Relaxed structures: Fm-3m ZrB12(100) on P63mc AlN(11-20)

1 cell of ZrB12(100) on 1 of AlN(11-20), with [01-1] along [0001]; the film is strained by +2.8% and −4.8% in the plane and +0.7% along its normal. The learned potential PET-MAD placed the film on the substrate, for up to three pairs of terminations. DFT then relaxed up to 6 Å on each side of the interface, with the rest of the substrate held and the rest of the film rigid, and the same atoms of each slab alone.

The interface (24 Al, 36 B, 24 N and 3 Zr atoms), relaxed in r2SCAN+rVV10:
87
Lattice="4.9718 0 0 0 5.3721 0 0 0 43.2" pbc="T T F"
N 3.107 0.896 7.311
N 0.623 4.478 7.312
Al 4.869 0.734 7.482
Al 2.385 4.64 7.479
N 0.591 1.79 8.832
Al 2.488 1.804 8.794
Al 0.001 3.568 8.793
N 3.077 3.582 8.83
N 3.063 0.905 10.387
Al 4.963 0.891 10.406
N 0.577 4.468 10.387
Al 2.478 4.482 10.405
N 0.582 1.79 11.94
Al 2.478 1.794 11.942
N 3.068 3.582 11.939
Al 4.963 3.579 11.941
N 3.066 0.895 13.488
Al 4.963 0.895 13.488
N 0.58 4.477 13.488
Al 2.478 4.477 13.488
N 0.58 1.791 15.039
Al 2.478 1.791 15.039
N 3.066 3.581 15.039
Al 4.963 3.581 15.039
N 3.066 0.895 16.59
Al 4.963 0.895 16.59
N 0.58 4.477 16.59
Al 2.478 4.477 16.59
N 0.58 1.791 18.14
Al 2.478 1.791 18.14
N 3.066 3.581 18.14
Al 4.963 3.581 18.14
N 3.063 0.895 19.695
Al 4.961 0.895 19.688
N 0.577 4.475 19.694
Al 2.474 4.475 19.692
N 0.575 1.791 21.236
Al 2.47 1.792 21.244
N 3.06 3.581 21.249
Al 4.957 3.58 21.248
N 3.067 0.889 22.797
Al 4.953 0.892 22.779
N 0.575 4.484 22.794
Al 2.463 4.482 22.793
N 0.566 1.84 24.271
Al 2.466 1.762 24.345
N 3.079 3.568 24.33
Al 0.021 3.646 24.401
B 0.562 1.146 25.634
B 2.653 4.112 25.677
B 0.964 4.754 26.042
B 2.21 0.502 26.113
B 4.765 1.942 26.937
B 3.393 3.304 26.99
B 3.103 1.543 27.164
B 0.109 3.677 27.158
B 4.164 0.823 28.37
B 0.779 2.544 28.356
B 2.405 2.639 28.369
B 4.077 4.429 28.376
Zr 1.624 5.293 28.508
B 3.242 1.709 29.631
B 3.215 3.528 29.628
B 4.948 3.505 29.634
B 4.964 1.704 29.658
B 0.751 0.82 30.859
B 2.467 0.828 30.857
B 0.754 4.389 30.856
B 2.469 4.395 30.855
B 1.627 1.772 32.097
Zr 4.099 2.647 32.134
B 1.615 3.516 32.144
B 4.902 5.24 32.116
B 3.277 5.261 32.122
B 0.737 0.86 33.303
B 2.467 0.865 33.346
B 0.736 4.409 33.447
B 2.466 4.421 33.443
B 4.92 1.767 34.475
B 3.212 1.74 34.605
B 0.024 3.565 34.775
B 3.149 3.622 34.798
Zr 1.622 0.069 35.511
B 4.137 4.775 35.634
B 2.262 2.482 35.792
B 4.235 1.083 35.923
B 0.611 2.301 35.973

The strained slab of Fm-3m ZrB12(100) alone (36 B and 3 Zr atoms), relaxed in r2SCAN+rVV10:
39
Lattice="4.9718 0 0 0 5.3721 0 0 0 23.04" pbc="T T F"
B 2.185 0.474 6.596
B 0.621 0.926 6.595
B 2.515 4.275 6.608
B 0.95 4.728 6.595
B 4.707 1.953 7.443
B 3.399 3.245 7.45
B 3.053 1.55 7.615
B 0.085 3.644 7.608
B 4.08 0.8 8.847
B 4.053 4.402 8.847
B 0.751 2.57 8.854
B 2.381 2.614 8.857
Zr 1.571 5.269 9.139
B 4.942 1.669 10.115
B 3.169 3.527 10.105
B 3.226 1.72 10.166
B 4.89 3.473 10.163
B 0.711 0.809 11.349
B 2.426 0.817 11.348
B 0.714 4.378 11.347
B 2.428 4.383 11.345
B 1.586 1.761 12.588
Zr 4.059 2.636 12.625
B 1.574 3.504 12.634
B 3.237 5.249 12.613
B 4.861 5.229 12.606
B 0.697 0.849 13.794
B 2.426 0.854 13.836
B 0.695 4.397 13.937
B 2.425 4.41 13.933
B 4.88 1.756 14.966
B 3.171 1.729 15.095
B 3.108 3.61 15.289
B 4.955 3.554 15.266
Zr 1.582 0.057 16.002
B 4.096 4.764 16.125
B 2.221 2.471 16.283
B 4.195 1.072 16.413
B 0.571 2.29 16.463

The interface (24 Al, 36 B, 24 N and 3 Zr atoms), relaxed in r2SCAN+rVV10:
87
Lattice="4.9718 0 0 0 5.3721 0 0 0 43.2" pbc="T T F"
N 3.107 0.896 7.299
N 0.623 4.478 7.3
Al 4.869 0.734 7.47
Al 2.385 4.64 7.467
N 0.591 1.79 8.819
Al 2.488 1.804 8.782
Al 0.001 3.568 8.781
N 3.077 3.582 8.818
N 3.063 0.905 10.375
Al 4.963 0.891 10.394
N 0.577 4.468 10.374
Al 2.478 4.482 10.393
N 0.582 1.79 11.927
Al 2.478 1.794 11.929
N 3.068 3.582 11.927
Al 4.963 3.579 11.929
N 3.066 0.895 13.476
Al 4.963 0.895 13.476
N 0.58 4.477 13.476
Al 2.478 4.477 13.476
N 0.58 1.791 15.027
Al 2.478 1.791 15.027
N 3.066 3.581 15.027
Al 4.963 3.581 15.027
N 3.066 0.895 16.577
Al 4.963 0.895 16.577
N 0.58 4.477 16.577
Al 2.478 4.477 16.577
N 0.58 1.791 18.128
Al 2.478 1.791 18.128
N 3.066 3.581 18.128
Al 4.963 3.581 18.128
N 3.066 0.889 19.677
Al 4.964 0.904 19.695
N 0.581 4.486 19.672
Al 2.478 4.471 19.679
Al 2.478 1.769 21.228
N 3.065 3.557 21.219
Al 4.958 3.6 21.213
N 0.578 1.81 21.265
N 3.074 0.814 22.748
N 0.595 4.549 22.734
Al 4.95 0.948 22.85
Al 2.476 4.407 22.798
Al 4.931 3.67 24.197
Al 2.433 1.645 24.263
N 3.099 3.395 24.253
N 0.599 1.933 24.372
B 0.582 2.376 25.934
B 4.219 0.164 26.176
B 2.58 0.476 26.161
B 0.544 4.316 26.168
Zr 3.142 3.345 26.471
B 1.601 1.545 27.201
B 4.768 1.478 27.244
B 1.662 5.024 27.365
B 4.944 5.057 27.618
B 2.295 2.313 28.584
B 4.038 2.325 28.582
B 2.363 4.113 28.654
B 4.104 4.14 28.753
B 3.171 1.421 29.879
B 4.871 3.121 29.935
B 1.521 3.17 29.912
B 3.158 5.029 29.94
Zr 0.697 0.515 30.054
B 2.329 2.288 31.204
B 4.042 2.287 31.203
B 2.324 4.095 31.199
B 4.04 4.095 31.201
B 1.544 1.394 32.406
B 4.8 1.418 32.422
B 1.571 4.962 32.422
B 4.826 4.989 32.404
Zr 3.184 3.192 33.445
B 2.367 0.472 33.693
B 4.003 0.537 33.694
B 0.674 2.308 33.695
B 0.721 4.074 33.692
B 1.7 1.558 34.916
B 4.667 4.824 34.92
B 0.05 1.146 35.115
B 1.345 5.239 35.113
B 2.567 2.64 35.907
B 3.802 3.742 35.906
B 4.121 2.152 35.975
B 2.242 4.23 35.972

The strained slab of Fm-3m ZrB12(100) alone (36 B and 3 Zr atoms), relaxed in r2SCAN+rVV10:
39
Lattice="4.9718 0 0 0 5.3721 0 0 0 23.04" pbc="T T F"
B 4.01 0.899 6.554
B 0.372 2.149 6.607
B 2.364 0.721 6.749
B 0.481 3.869 6.842
Zr 3.013 3.161 7.004
B 1.463 4.955 7.733
B 4.605 5.016 7.762
B 1.397 1.464 7.907
B 4.681 1.413 8.057
B 2.138 4.183 9.094
B 3.869 4.193 9.097
B 2.138 2.362 9.159
B 3.869 2.364 9.193
B 2.974 1.465 10.431
B 1.326 3.329 10.403
B 4.675 3.341 10.415
B 2.981 5.08 10.39
Zr 0.509 0.599 10.549
B 2.137 2.396 11.698
B 3.85 2.395 11.697
B 2.132 4.204 11.693
B 3.848 4.203 11.695
B 1.352 1.502 12.9
B 4.608 1.527 12.917
B 1.379 5.071 12.916
B 4.634 5.098 12.898
Zr 2.992 3.3 13.939
B 2.175 0.581 14.187
B 3.811 0.645 14.188
B 0.481 2.416 14.189
B 0.529 4.183 14.186
B 1.508 1.666 15.41
B 4.475 4.932 15.414
B 4.83 1.255 15.61
B 1.153 5.348 15.608
B 2.375 2.748 16.401
B 3.61 3.851 16.4
B 3.929 2.26 16.469
B 2.05 4.339 16.466
